Relaxed structures: amorphous Ge48As13Te39

A learned potential made each cell by melting and quenching, and DFT then relaxed it at 0 K.

A cell of the glass, with its volume free (As12Ge47Te38), relaxed in r2SCAN+rVV10:
97
Lattice="14.0822 0 0 0 14.0822 0 0 0 14.0822" pbc="T T T"
Te 2.36 6.26 0.121
Te 1.047 11.083 0.161
Te 6.906 2 0.393
Ge 4.269 4.421 0.456
Te 5.254 11.909 0.522
Ge 11.119 6.061 0.588
Ge 8.258 13.48 0.68
Ge 3.421 13.909 0.706
Ge 4.131 8.091 0.868
Te 8.692 10.415 0.854
Ge 13.175 4.733 1.496
Ge 10.937 8.956 1.456
Te 6.39 6.887 1.567
Ge 8.903 3.088 1.96
Ge 4.995 1.287 2.066
Te 1.466 3.32 2.36
Te 13.986 7.313 2.512
Te 10.006 0.645 2.584
Te 12.018 11.182 2.764
Te 2.249 13.126 3.148
Ge 2.217 6.032 3.228
Te 3.424 8.941 3.264
Ge 4.656 3.452 3.39
Ge 13.734 13.979 3.539
Te 10.037 7.496 3.597
Te 11.987 3.745 3.726
Te 6.192 13.616 3.695
Ge 5.587 7.605 4.001
Te 7.341 3.543 4.218
Ge 0.037 2.276 4.319
Ge 0.005 10.397 4.437
Ge 9.926 11.74 4.39
Ge 12.688 6.523 4.746
Ge 8.374 1 4.829
Te 6.885 9.769 4.773
Ge 3.919 13.862 5.094
Ge 10.23 9.411 5.421
As 3.757 2.277 5.567
Te 1.411 5.794 5.92
Ge 5.282 6.003 5.971
Te 13.953 12.721 6
Ge 1.391 3.221 6.2
As 9.65 5.082 6.15
Te 12.713 9.008 6.294
Ge 11.321 12.859 6.311
Te 11.242 1.464 6.522
Te 3.578 11.682 6.536
As 7.733 6.637 6.686
As 8.228 9.046 6.914
Te 7.657 12.445 7.211
Te 4.223 8.088 7.357
As 7.57 2.105 7.507
Te 11.882 5.609 7.548
Ge 5.148 2.474 7.651
As 8.877 4.013 8.249
Ge 5.329 12.224 8.389
Ge 1.584 2.951 8.66
Ge 11.07 12.376 8.747
Ge 4.571 0.448 8.934
Te 1.975 0.387 9.043
Ge 3.767 4.058 8.958
As 7.442 5.907 9.03
Ge 10.854 1.855 9.125
Ge 3.442 6.513 9.285
Te 11.772 10.037 9.533
Ge 8.8 13.053 9.492
Ge 11.875 4.05 9.655
As 8.451 1.421 9.826
Te 0.879 6.777 9.79
As 9.383 7.193 9.935
Te 1.681 10.487 10.008
Te 12.676 14.063 10.007
As 6.505 8.581 10.06
Ge 0.198 4.19 10.326
Ge 5.833 10.927 10.48
Ge 4.394 3.308 11.213
Ge 10.441 5.367 11.181
Te 5.543 0.93 11.305
Ge 4.694 7.398 11.253
As 7.714 12.13 11.465
As 8.137 8.081 11.894
Ge 1.893 12.456 11.907
Ge 1.203 8.857 12.054
Ge 11.637 10.583 12.115
Te 5.891 5.231 12.329
Ge 9.173 10.305 12.347
Ge 4.198 11.413 12.252
Te 12.371 6.676 12.389
Ge 11.944 13.046 12.404
Te 9.798 0.357 12.664
Ge 3.605 9.081 12.734
Ge 0.42 4.194 12.858
Te 2.637 2.563 13.005
Te 9.357 4.489 13.412
Te 12.489 2.489 13.482
Ge 13.207 9.231 13.647
Te 13.737 0.011 14.02

A cell of the glass, with its volume free (As14Ge49Te40), relaxed in r2SCAN+rVV10:
103
Lattice="14.4833 0 0 0 14.4833 0 0 0 14.4833" pbc="T T T"
Te 9.893 2.913 0.015
Te 7.966 5.849 0.112
Te 14.471 11.951 0.126
Ge 11.859 11.402 0.449
Ge 3.251 6.646 0.633
Te 4.982 8.854 0.646
Ge 0.019 14.448 0.715
Te 7.082 1.195 0.834
As 10.834 13.659 1.003
Te 8.927 9.642 1.218
Ge 1.991 4.252 1.414
Ge 7.469 13.007 1.409
Ge 4.254 0.792 1.479
Ge 7.061 7.753 1.929
Te 4.695 4.494 1.985
Ge 12.649 0.244 2.267
Te 12.811 2.874 2.318
Ge 5.352 11.78 2.293
Te 1.763 0.084 2.636
As 9.462 12.79 2.848
Te 12.509 10.333 3.05
Ge 2.546 7.366 3.133
Ge 0.913 2.646 3.186
Ge 10.053 9.573 3.602
Te 10.358 6.966 3.945
Te 0.297 6.053 3.995
Te 2.241 9.791 3.975
As 9.43 0.428 4.08
Te 8.091 4.041 4.131
Te 5.213 13.904 4.106
Te 6.335 9.826 4.259
Ge 7.194 6.57 4.389
Ge 13.212 14.298 4.699
Te 4.362 6.386 4.968
Ge 8.591 10.919 5.254
Ge 7.303 0.414 5.356
Ge 0.221 1.682 5.411
Ge 6.348 2.744 5.558
Ge 12.644 10.904 5.607
As 0.078 12.425 5.587
Te 3.351 3.203 5.717
Ge 11.003 14.25 5.836
Ge 4.171 9.098 5.886
Ge 1.118 4.748 6.1
As 2.332 0.89 6.432
Ge 10.957 7.416 6.441
As 13.633 3.423 6.794
As 10.783 11.986 6.831
Ge 7.4 7.139 6.921
Te 13.299 8.651 6.951
Te 3.707 11.975 7.223
Te 9.08 9.119 7.289
As 10.837 5.168 7.432
Te 7.462 13.307 7.576
Te 10.646 1.619 7.659
As 14.238 13.437 7.814
Ge 4.416 5.374 7.927
Te 1.687 6.445 8.05
Te 6.848 3.437 8.094
Ge 8.513 5.434 8.282
Te 5.521 7.881 8.562
Ge 12.332 12.13 8.744
Ge 1.809 1.443 8.819
Ge 1.64 12.209 8.8
Ge 4.949 13.704 8.899
As 14.146 2.72 9.083
Ge 9.108 0.169 9.205
As 12.063 5.761 9.518
Ge 12.766 9.753 9.547
Ge 1.272 4.48 9.783
Te 3.544 3.125 9.923
Te 0.952 9.907 9.904
Te 7.922 10.54 10.344
Ge 10.805 13.236 10.374
Te 10.533 7.795 10.458
Ge 5.647 11.982 10.647
Te 2.175 13.977 10.649
Ge 8.805 5.814 10.736
As 10.727 4.129 10.846
Te 8.11 1.888 11.061
Te 4.346 9.765 11.377
Te 11.976 0.457 11.925
Ge 9.672 11.713 11.934
Te 0.9 5.35 12.201
Te 4.707 5.678 12.271
Ge 7.037 6.869 12.284
Ge 13.851 7.631 12.254
Ge 1.899 10.85 12.48
Ge 6.008 13.406 12.615
Ge 5.894 1.44 12.746
As 11.55 10.348 12.653
Ge 6.62 9.392 12.838
Ge 9.584 0.741 13.053
Ge 11.763 4.217 13.104
As 0.426 1.492 13.307
Ge 10.112 8.362 13.258
Ge 8.291 13.034 13.536
Te 1.209 8.682 13.966
Te 2.806 2.386 14.068
Ge 5.954 4.026 14.062
Ge 14.027 3.717 14.188
Te 12.082 6.716 14.222
Te 4.053 12.97 14.352

A cell of the glass, with its volume free (As12Ge47Te38), relaxed in r2SCAN+rVV10:
97
Lattice="13.9978 0 0 0 13.9978 0 0 0 13.9978" pbc="T T T"
Ge 12.025 0.103 0.019
Ge 6.008 2.341 0.043
Ge 12.669 4.744 0.061
Ge 4.652 5.683 0.215
Te 8.847 4.403 0.546
Ge 8.378 1.77 0.599
Ge 2.296 7.843 0.638
Ge 5.467 10.921 0.642
Te 1.908 11.976 0.666
Te 10.603 8.219 0.815
Ge 0.599 9.729 0.839
As 10.476 12.388 1.024
Te 12.011 2.502 1.387
Te 3.89 2.974 1.438
Ge 0.813 2.208 1.46
Te 13.83 5.957 2.083
Ge 9.212 0.078 2.249
Te 7.484 10.303 2.383
Te 5.889 6.281 2.535
Ge 12.161 7.829 2.924
Te 4.862 13.578 2.885
Ge 3.197 6.998 2.991
As 13.603 9.823 3.1
Ge 11.678 11.442 3.065
Ge 7.301 12.769 3.152
Te 3.838 9.587 3.555
Te 0.83 0.615 3.716
Ge 4.96 3.995 3.813
Te 9.498 5.678 4.077
Te 7.359 2.68 4.164
Ge 1.804 11.384 4.223
Te 10.598 1.08 4.317
Ge 12.568 13.335 4.374
As 10.12 10.356 4.657
As 12.415 3.886 4.846
Ge 2.414 4.807 4.887
As 11.003 7.562 5.149
Ge 0.654 2.935 5.189
Te 1.131 7.308 5.167
Ge 3.881 12.63 5.203
Ge 6.048 8.927 5.438
Te 7.892 12.953 5.696
Ge 12.957 6.059 5.874
Te 3.929 1.193 6.135
Ge 8.288 4.493 6.147
Ge 5.788 11.346 6.152
Ge 6.717 1.369 6.488
Te 0.688 10.599 6.574
As 12.979 12.632 6.702
Ge 10.997 11.144 6.793
Ge 12.027 3.483 7.323
As 2.802 4.646 7.416
Te 3.967 8.754 7.361
Te 0.142 1.682 7.51
Te 9.534 2.161 7.456
Te 5.504 4.697 7.555
Te 7.903 9.184 7.905
As 1.886 6.819 8.182
Te 13.439 5.676 8.485
Te 9.787 6.056 8.519
Te 11.92 9.323 8.525
Ge 6.193 11.255 8.571
Ge 9.581 12.29 8.717
Ge 3.496 1.339 8.776
Te 3.146 12.743 8.754
As 7.39 13.367 9.123
Ge 1.679 3.143 9.287
Ge 5.518 2.809 9.497
Te 11.531 13.931 9.465
Ge 9.441 3.769 9.604
Ge 7.497 7.265 9.79
As 4.886 8.136 9.776
Ge 13.891 11.91 10.039
Ge 10.231 10.414 10.205
Ge 2.976 6.647 10.461
Ge 5.17 10.437 10.671
Ge 7.576 3.003 10.991
Te 11.697 3.444 10.968
Te 1.513 9.884 11.026
Te 4.018 4.244 11.221
As 3.218 11.857 11.273
Te 0.817 0.303 11.364
Te 13.095 7.407 11.53
Ge 7.299 13.223 11.603
Ge 11.092 0.962 11.831
Te 8.709 8.976 11.819
Te 11.96 11.406 12.012
Ge 8.688 1.129 12.24
Ge 6.866 10.906 12.449
Te 5.025 0.406 12.495
Ge 1.5 6.69 12.526
Ge 10.803 5.682 12.661
As 6.748 4.523 12.85
Te 0.943 4.12 12.914
Ge 12.63 9.204 13.388
Te 4.672 8.526 13.503
Ge 0.504 0.102 13.936

A cell of the glass, with its volume free (As14Ge49Te40), relaxed in r2SCAN+rVV10:
103
Lattice="14.323 0 0 0 14.323 0 0 0 14.323" pbc="T T T"
Ge 13.016 1.815 0.053
Ge 0.035 10.329 0.192
As 7.81 9.65 0.306
Te 11.61 10.282 0.332
Ge 8.609 12.222 0.692
Ge 9.902 7.992 0.796
As 9.768 5.133 0.882
Te 3.573 9.153 0.91
Te 12.22 13.878 1.049
Ge 12.237 5.513 1.203
Te 6.402 13.559 1.356
Te 1.614 5.663 1.639
Ge 10.059 0.873 1.817
Te 3.893 2.177 1.828
Ge 5.984 9.157 1.887
Ge 12.889 3.273 2.02
Te 2.565 12.481 2.113
Te 7.264 2.88 2.387
Te 6.369 6.58 2.364
Te 14.301 9.009 3.042
Ge 11.909 10.449 3.129
Ge 9.436 4.201 3.153
Ge 12.667 6.995 3.169
Ge 8.038 0.093 3.301
Ge 0.566 3.851 3.293
Ge 5.053 3.99 3.37
As 0.922 14.115 3.417
As 11.111 2.403 3.504
Te 8.795 11.578 3.497
Ge 2.152 1.963 3.766
Te 10.382 8.222 3.758
Ge 6.286 10.748 3.754
Ge 4.348 12.361 4.04
As 5.282 0.224 4.674
Te 2.859 7.077 4.89
Ge 12.054 13.941 4.887
Te 13.448 5.313 5.013
Ge 6.558 6.599 4.98
Ge 8.712 5.399 5.269
Te 13.725 1.649 5.662
Ge 1.294 13.18 5.719
Ge 3.408 1.476 5.82
Te 6.469 9.096 5.88
As 3.013 11.38 5.865
Ge 4.552 5.636 6.162
Te 7.575 3.065 6.345
Te 13.332 11.943 6.254
Te 10.164 0.363 6.678
Ge 4.862 3.273 6.798
Te 6.432 13.595 6.841
Ge 3.788 8.809 6.861
Te 9.563 10.707 6.919
Ge 10.329 6.031 7.097
As 12.189 7.719 7.173
Ge 1.375 0.778 7.329
Te 1.326 4.033 7.658
Te 11.118 3.687 7.807
Ge 4.31 12.358 7.772
As 1.029 6.65 8.029
Ge 9.914 12.81 8.408
Ge 10.586 9.01 8.537
Te 4.883 6.782 8.59
Te 0.88 9.984 8.655
Ge 14.097 12.901 8.797
Ge 8.663 3.676 8.902
Te 8.746 7.098 9.079
As 13.151 6.579 9.187
Te 5.222 10.418 9.323
Te 5.089 3.05 9.379
Te 13.175 1.354 9.613
Ge 7.842 13.576 9.699
Ge 11.88 12.265 9.756
Te 3.273 14.036 9.765
Ge 2.54 6.257 9.942
Ge 2.584 3.741 10.013
As 8.833 1.53 10.316
Ge 13.506 8.77 10.351
Ge 2.846 10.077 10.396
As 11.408 10.029 10.592
Ge 1.313 1.556 10.919
Ge 9.842 5.254 10.879
Ge 11.114 1.073 11.24
Ge 5.637 13.839 11.351
Ge 2.564 12.169 11.604
Ge 2.556 8.011 11.726
Te 0.051 4.788 11.769
Te 8.692 12.3 11.928
As 11.235 13.062 12.021
Te 7.532 5.128 12.252
Te 10.873 7.343 12.331
Ge 7.886 2.563 12.443
Te 6.779 8.599 12.457
As 0.242 8.475 12.647
Te 0.213 12.587 12.559
As 11.526 2.919 12.773
Te 5.464 1.707 12.888
Te 4.334 4.839 13.062
Te 4.609 12.123 13.139
Ge 13.137 6.471 13.344
Ge 4.407 7.577 13.309
Te 1.291 1.597 13.743
Ge 1.816 4.274 13.762
Ge 9.616 2.62 14.309

A cell of the glass, with its volume free (As12Ge47Te38), relaxed in r2SCAN+rVV10:
97
Lattice="14.15 0 0 0 14.15 0 0 0 14.15" pbc="T T T"
Ge 0.08 7.119 0.051
Ge 10.147 7.379 0.272
Ge 1.876 0.476 0.44
Ge 0.407 9.458 0.702
Ge 5.35 1.986 0.791
Te 12.463 11.023 1.043
Ge 3.346 11.189 0.959
Te 2.42 6.441 1.061
As 7.639 1.163 1.19
Ge 5.962 6.313 1.173
Ge 7.032 12.88 1.178
Ge 2.092 2.67 1.412
Ge 9.754 9.661 1.383
Ge 11.515 3.852 1.711
Te 8.655 5.547 1.657
Te 7.035 9.054 1.697
Te 12.267 6.584 1.77
Ge 2.208 12.95 2.171
Te 12.164 0.721 2.402
As 3.817 9.283 2.483
Te 0.066 3.551 2.8
Ge 4.041 2.45 2.861
Te 1.237 9.128 3.185
Ge 6.889 11.239 3.168
Te 4.259 14.063 3.491
Ge 12.664 11.615 3.628
As 5.172 6.232 3.678
Ge 9.969 8.961 3.85
As 10.731 13.15 3.875
Ge 0.899 12.289 4.105
Ge 9.1 6.531 4.188
Ge 1.361 5.582 4.285
Te 7.439 2.714 4.428
As 3.69 4.443 4.452
Te 4.61 10.759 4.542
Ge 12.87 1.886 4.737
Te 10.999 4.82 4.89
Ge 7.061 5.276 4.924
Te 12.262 9.432 5.129
Te 8.609 10.802 5.19
Te 1.042 0.611 5.277
Ge 5.909 8.591 5.838
Ge 1.128 10.847 6.254
Te 11.382 13.819 6.351
Te 3.347 7.769 6.544
Te 0.479 4.292 6.567
Ge 12.675 6.22 6.623
Ge 6.848 2.076 6.9
Ge 13.949 13.015 6.927
Ge 4.126 4.378 7.011
Te 7.619 13.737 7.089
As 6.413 5.474 7.29
Te 4.349 1.791 7.389
Ge 10.129 3.419 7.508
Ge 10.534 10.611 7.711
Te 2.889 12.152 7.837
Te 9.487 8.012 7.902
Te 6.161 9.871 8.314
Te 0.292 8.713 8.412
As 7.731 3.758 8.458
Ge 2.219 5.329 8.482
Te 11.916 4.978 8.988
Ge 3.864 8.729 8.953
Te 13.655 0.077 9.189
Ge 7.147 7.518 9.44
Ge 12.204 9.551 9.406
Ge 8.587 13.961 9.469
Ge 2.073 10.315 9.565
Te 10.414 1.718 9.84
Ge 11.072 7.359 10.018
As 9.676 11.827 9.983
Te 2.359 3.149 10.129
Te 4.383 6.935 10.777
Ge 1.692 14.091 10.753
Te 6.69 0.429 11.159
Ge 11.502 13.098 11.264
Te 0.185 6.799 11.628
Te 4.972 11.196 11.582
Ge 1.283 11.589 11.613
Te 8.37 5.146 11.724
Te 12.837 10.692 11.731
Ge 7.834 11.319 11.692
Te 8.05 8.658 11.862
Ge 0.726 4.066 12
Ge 9.511 2.862 12.096
Ge 10.826 6.13 12.277
Ge 5.311 8.686 12.748
Te 14.137 0.511 12.837
Te 11.884 3.511 13.045
Ge 8.48 0.867 13.062
As 2.238 9.989 13.298
As 4.058 0.538 13.368
Te 5.223 4.088 13.354
As 10.365 13.533 13.565
Ge 2.558 4.283 13.739
Ge 5.016 12.496 13.945
As 8.827 11.73 14.016

A cell of the glass, with its volume free (As14Ge49Te40), relaxed in r2SCAN+rVV10:
103
Lattice="14.4173 0 0 0 14.4173 0 0 0 14.4173" pbc="T T T"
Te 6.486 9.295 0.218
Te 3.564 12.092 0.168
Ge 14.006 4.734 0.351
Ge 7.357 11.86 0.409
Te 7.997 3.061 0.755
Te 11.451 4.756 0.821
Ge 0.503 10.151 0.758
Ge 10.698 8.629 0.935
As 9.656 12.811 0.902
Ge 0.845 6.783 1.194
As 13.185 8.408 1.188
Ge 0.817 2.804 1.338
Te 14.176 12.663 1.308
Ge 7.777 7.259 1.756
Ge 4.924 4.099 2.365
Ge 6.052 12.511 2.51
Te 2.252 4.628 2.658
Te 1.85 8.817 2.719
Te 3.17 0.961 2.814
Te 7.265 0.383 2.928
Te 5.487 6.689 3.188
Ge 0.549 1.105 3.322
Te 11.043 1.094 3.376
Te 10.28 9.249 3.508
Ge 13.126 9.001 3.59
Te 9.123 5.062 3.729
Ge 4.001 13.166 3.737
As 2.217 11.47 4.03
Te 6.487 10.513 4.12
Ge 0.467 13.187 4.356
Te 13.051 6.384 4.639
Te 12.676 11.794 4.571
Te 5.339 3.176 4.914
Ge 10.244 2.982 5.107
Ge 12.745 3.553 5.331
Ge 6.83 5.45 5.301
Ge 10.375 6.996 5.338
Ge 11.106 13.786 5.318
Ge 7.568 14.302 5.46
As 9.097 12.378 5.575
Te 0.669 2.103 5.799
Te 5.021 13.828 6.212
Ge 5.035 11.116 6.33
As 2.467 11.208 6.435
Ge 3.193 4.01 6.52
As 1.38 14.028 6.591
Te 8.447 1.95 6.789
Ge 13.962 7.8 6.771
Ge 4.73 8.194 6.844
Te 7.616 8.63 6.978
Ge 1.957 8.817 7.045
Te 12.095 0.313 7.624
Te 11.676 9.075 7.569
Ge 13.992 12.637 7.749
Ge 12.575 4.099 7.775
Te 10.149 5.139 7.793
Te 4.865 5.72 7.931
Te 9.392 12.047 8.123
Te 0.195 5.678 8.305
Te 3.696 2.085 8.433
Ge 6.56 10.792 8.389
Ge 9.847 0.105 9.228
Te 4.349 9.325 9.251
Ge 10.899 7.191 9.449
Ge 8.437 7.748 9.363
Te 0.834 9.73 9.558
As 12.209 2.731 9.802
Ge 12.596 10.484 9.855
Ge 1.154 12.49 9.868
Ge 7.296 5.633 10.138
As 14.237 1.369 10.151
Ge 3.355 6.018 10.165
Ge 3.311 3.521 10.543
Te 3.633 12.946 10.557
Te 8.085 9.958 10.807
Te 7.364 2.207 10.899
Ge 0.968 6.887 11.045
As 10.857 13.178 11.238
As 12.24 4.621 11.359
As 5.429 6.668 11.465
Ge 1.281 2.642 11.706
Ge 12.949 14.376 11.77
Te 12.358 8.633 11.9
Ge 5.648 9.23 11.932
Ge 5.179 3.119 12.123
As 0.002 12.425 12.102
Te 9.018 5.891 12.243
Ge 3.536 10.838 12.235
As 0.054 4.716 12.296
Te 6.903 13.222 12.648
Ge 1.15 9.811 12.703
Ge 9.713 8.76 12.842
Ge 8.988 2.062 12.988
Ge 11.209 3.227 13.107
Ge 9.382 14.015 13.106
As 5.155 5.232 13.418
Te 2.363 7.456 13.46
Ge 1.938 1.547 13.85
Ge 1.456 13.489 13.85
Te 11.08 11.032 14.022
Te 12.566 1.16 14.072
Te 4.536 1.542 14.086
Ge 7.435 5.504 14.306
